Relaxed structures: R-3m SrNiF6(11-20) on R-3m CuRhO2(01-12)

2 cells of SrNiF6(11-20) on 3 of CuRhO2(01-12), with [0001] along [20-2-1]; the film is strained by +2.8% and −0.4% in the plane and −0.8% along its normal. The learned potential PET-MAD placed the film on the substrate, for up to three pairs of terminations. DFT then relaxed up to 6 Å on each side of the interface, with the rest of the substrate held and the rest of the film rigid, and the same atoms of each slab alone.

The interface (27 Cu, 72 F, 12 Ni, 54 O, 27 Rh and 12 Sr atoms), relaxed in r2SCAN+rVV10:
204
Lattice="3.0719 5.9614 0 -6.1438 5.9614 0 0 0 56" pbc="T T F"
O -0.004 1.341 6.654
O -3.076 7.302 6.654
O -0.004 7.302 6.654
Rh -1.54 2.519 7.127
Rh -4.612 8.481 7.127
Rh -1.54 8.481 7.127
Cu -3.076 5.627 7.314
Cu -0.004 5.627 7.314
Cu -3.076 11.588 7.314
O -3.076 3.828 7.647
O -0.004 3.828 7.647
O -3.076 9.789 7.647
O -1.535 2.162 9.089
O -4.607 8.123 9.089
O -1.535 8.123 9.089
Rh -3.073 3.388 9.643
Rh -0.001 3.388 9.643
Cu -4.605 6.34 9.551
Cu -1.533 6.34 9.551
Cu 1.539 6.34 9.551
Rh -3.073 9.349 9.643
O -4.609 4.618 10.188
O -1.537 4.618 10.188
O 1.535 4.618 10.188
O 0 2.958 11.65
O -3.072 8.919 11.65
O 0 8.919 11.65
Cu 0 1.212 12.194
Rh -1.536 4.193 12.194
Rh 1.536 4.193 12.194
Cu -3.072 7.174 12.194
Cu 0 7.174 12.194
Rh -1.536 10.155 12.194
O -3.072 5.428 12.738
O 0 5.428 12.738
O -3.072 11.39 12.738
O -1.536 3.749 14.19
O 1.536 3.749 14.19
O -1.536 9.711 14.19
Cu -1.536 2.004 14.734
Rh -3.072 4.985 14.734
Rh 0 4.985 14.734
Cu -4.608 7.965 14.734
Cu -1.536 7.965 14.734
Rh -3.072 10.946 14.734
O -4.608 6.22 15.278
O -1.536 6.22 15.278
O 1.536 6.22 15.278
O -3.072 4.541 16.73
O 0 4.541 16.73
O -3.072 10.502 16.73
Cu 0 2.796 17.274
Rh -4.608 5.776 17.274
Rh -1.536 5.776 17.274
Rh 1.536 5.776 17.274
Cu -3.072 8.757 17.274
Cu 0 8.757 17.274
O 0 1.05 17.818
O -3.072 7.011 17.818
O 0 7.011 17.818
O -4.608 5.332 19.27
O -1.536 5.332 19.27
O 1.536 5.332 19.27
Rh 0 0.606 19.814
Cu -1.536 3.587 19.814
Cu 1.536 3.587 19.814
Rh -3.072 6.568 19.814
Rh 0 6.568 19.814
Cu -1.536 9.548 19.814
O -1.536 1.841 20.358
O -4.608 7.803 20.358
O -1.536 7.803 20.358
O 0 0.163 21.81
O -3.072 6.124 21.81
O 0 6.124 21.81
Cu -3.072 4.378 22.354
Cu 0 4.378 22.354
Rh -4.608 7.359 22.354
Rh -1.536 7.359 22.354
Rh 1.536 7.359 22.354
Cu -3.072 10.34 22.354
O 0 2.633 22.898
O -3.072 8.594 22.898
O 0 8.594 22.898
O 1.524 6.912 24.348
O -4.6 6.901 24.354
O -1.534 6.922 24.353
Rh -0.004 2.171 24.892
Rh -3.069 8.146 24.911
Rh -0.003 8.154 24.906
Cu -4.606 5.182 25.013
Cu -1.512 5.188 24.958
Cu 1.514 5.192 25.017
O -1.512 3.418 25.452
O 1.519 3.404 25.483
O -1.545 9.368 25.514
O -0.037 1.64 26.821
O -3.028 7.649 26.86
O -0.031 7.635 26.854
Cu -0.002 5.789 27.205
Cu 2.981 5.818 27.283
Cu -2.99 5.865 27.269
Rh -1.578 2.9 27.407
Rh -4.61 8.829 27.418
Rh -1.528 8.948 27.491
O 0.001 4.062 27.811
O -3.041 4.172 27.878
O -3.135 10.076 27.917
F -1.394 6.307 28.878
F -0.043 0.507 29.19
F -1.978 2.155 29.228
F -4.087 7.944 29.189
F -1.446 8.728 29.593
Ni -0.478 7.222 30.196
F 0.422 5.655 30.434
F 0.233 2.914 30.457
F -4.339 5.62 30.474
Ni -5.157 7.241 30.512
Sr -1.945 4.315 30.695
Sr -3.58 10.25 30.715
F -1.757 6.635 31.405
F 0.316 8.095 31.544
F -0.168 0.658 31.731
F -4.003 7.945 31.735
F -2.293 9.572 32.73
F -0.831 3.584 32.799
F -3.157 4.916 32.802
F 1.419 4.865 32.81
F -0.475 5.879 33.95
Sr -1.264 1.282 34.049
Ni -4.304 4.264 34.014
Ni 0.28 4.253 34.025
F -5.066 5.877 33.981
Sr -2.786 7.256 33.985
F -0.481 8.606 34.035
F 1.025 2.635 34.057
F -0.855 3.658 35.237
F -3.2 4.89 35.237
F 1.408 4.89 35.237
F -2.391 9.62 35.237
F -0.087 0.678 36.279
F -1.623 6.64 36.279
F -3.97 7.872 36.278
F 0.638 7.872 36.278
F 0.308 2.923 37.506
Sr -2.028 4.274 37.504
F -4.363 5.626 37.504
F 0.245 5.626 37.504
Ni -5.1 7.255 37.504
Ni -0.492 7.255 37.504
F -1.228 8.885 37.506
Sr -3.564 10.236 37.504
F -0.087 0.677 38.73
F -1.623 6.639 38.73
F -3.968 7.871 38.73
F 0.64 7.871 38.73
F -0.856 3.659 39.772
F -3.202 4.891 39.771
F 1.406 4.891 39.771
F -2.391 9.62 39.772
Sr -1.26 1.294 40.997
F 1.013 2.646 40.997
Ni -4.332 4.275 40.997
Ni 0.276 4.275 40.997
F -5.068 5.904 40.999
F -0.46 5.904 40.999
Sr -2.796 7.255 40.997
F -0.523 8.607 40.997
F -0.855 3.658 42.223
F -3.2 4.89 42.222
F 1.408 4.89 42.222
F -2.391 9.62 42.223
F -0.087 0.678 43.265
F -1.623 6.64 43.265
F -3.97 7.872 43.264
F 0.638 7.872 43.264
F 0.296 2.913 44.487
Sr -2.034 4.277 44.529
F -4.352 5.642 44.492
F 0.256 5.642 44.492
Ni -5.101 7.258 44.481
Ni -0.493 7.258 44.481
F -1.24 8.875 44.487
Sr -3.57 10.239 44.529
F -0.076 0.678 45.71
F -1.612 6.639 45.71
F -3.992 7.886 45.716
F 0.616 7.886 45.716
F -0.811 3.628 46.82
F -3.231 4.932 46.833
F 1.377 4.932 46.833
F -2.347 9.589 46.82
Sr -1.263 1.303 47.885
Sr -2.799 7.265 47.885
F 1.092 2.687 48.119
Ni -4.335 4.282 48.099
Ni 0.273 4.282 48.099
F -5.152 5.879 48.107
F -0.544 5.879 48.107
F -0.444 8.648 48.119
F -0.826 3.583 49.283
F -3.257 4.985 49.298
F 1.351 4.985 49.298
F -2.361 9.545 49.283

The strained slab of R-3m SrNiF6(11-20) alone (72 F, 12 Ni and 12 Sr atoms), relaxed in r2SCAN+rVV10:
96
Lattice="3.0719 5.9614 0 -6.1438 5.9614 0 0 0 33.6" pbc="T T F"
F -0.036 0.595 6.799
F -1.57 6.555 6.798
F -4.022 7.982 6.79
F 0.586 7.982 6.79
F 0.223 2.895 7.985
F -4.264 5.673 7.969
F 0.344 5.673 7.967
Ni -5.093 7.265 7.985
Ni -0.485 7.265 7.985
F -1.313 8.857 7.985
Sr -2.023 4.285 8.171
Sr -3.559 10.246 8.171
F -3.993 7.927 9.242
F 0.616 7.927 9.242
F -0.035 0.634 9.251
F -1.571 6.595 9.251
F -0.84 3.667 10.348
F -3.212 4.905 10.345
F 1.396 4.905 10.345
F -2.376 9.628 10.348
Sr -1.254 1.301 11.507
Sr -2.79 7.263 11.506
F 1.023 2.667 11.565
Ni -4.327 4.282 11.576
Ni 0.281 4.282 11.576
F -5.068 5.897 11.577
F -0.46 5.897 11.577
F -0.513 8.629 11.565
F -0.847 3.662 12.788
F -3.193 4.894 12.788
F 1.415 4.894 12.788
F -2.383 9.624 12.788
F -0.08 0.682 13.83
F -1.616 6.644 13.83
F -3.962 7.876 13.83
F 0.646 7.876 13.83
F 0.315 2.927 15.057
Sr -2.02 4.279 15.056
F -4.356 5.63 15.055
F 0.252 5.63 15.055
Ni -5.092 7.259 15.056
Ni -0.484 7.259 15.056
F -1.221 8.889 15.057
Sr -3.556 10.24 15.056
F -0.079 0.681 16.281
F -1.615 6.643 16.281
F -3.961 7.875 16.281
F 0.647 7.875 16.281
F -0.848 3.663 17.323
F -3.194 4.896 17.323
F 1.414 4.896 17.323
F -2.384 9.624 17.323
Sr -1.252 1.298 18.548
F 1.02 2.65 18.548
Ni -4.324 4.279 18.548
Ni 0.283 4.279 18.548
Sr -2.788 7.259 18.548
F -0.516 8.611 18.548
F -5.061 5.908 18.55
F -0.453 5.908 18.55
F -0.847 3.662 19.774
F -3.193 4.894 19.774
F 1.415 4.894 19.774
F -2.383 9.624 19.774
F -0.08 0.682 20.816
F -1.616 6.644 20.816
F -3.962 7.876 20.815
F 0.646 7.876 20.815
F 0.304 2.917 22.038
F -4.345 5.646 22.043
F 0.263 5.646 22.043
Ni -5.093 7.262 22.032
Ni -0.485 7.262 22.032
F -1.232 8.879 22.038
Sr -2.027 4.281 22.08
Sr -3.563 10.243 22.08
F -0.069 0.682 23.262
F -1.605 6.644 23.262
F -3.984 7.89 23.268
F 0.624 7.89 23.268
F -0.804 3.632 24.372
F -3.223 4.936 24.384
F 1.385 4.936 24.384
F -2.34 9.594 24.372
Sr -1.255 1.308 25.436
Sr -2.791 7.269 25.436
F 1.099 2.691 25.67
Ni -4.327 4.287 25.651
Ni 0.28 4.287 25.651
F -5.145 5.883 25.658
F -0.537 5.883 25.658
F -0.437 8.652 25.67
F -0.818 3.587 26.834
F -3.249 4.989 26.849
F 1.359 4.989 26.849
F -2.354 9.549 26.834
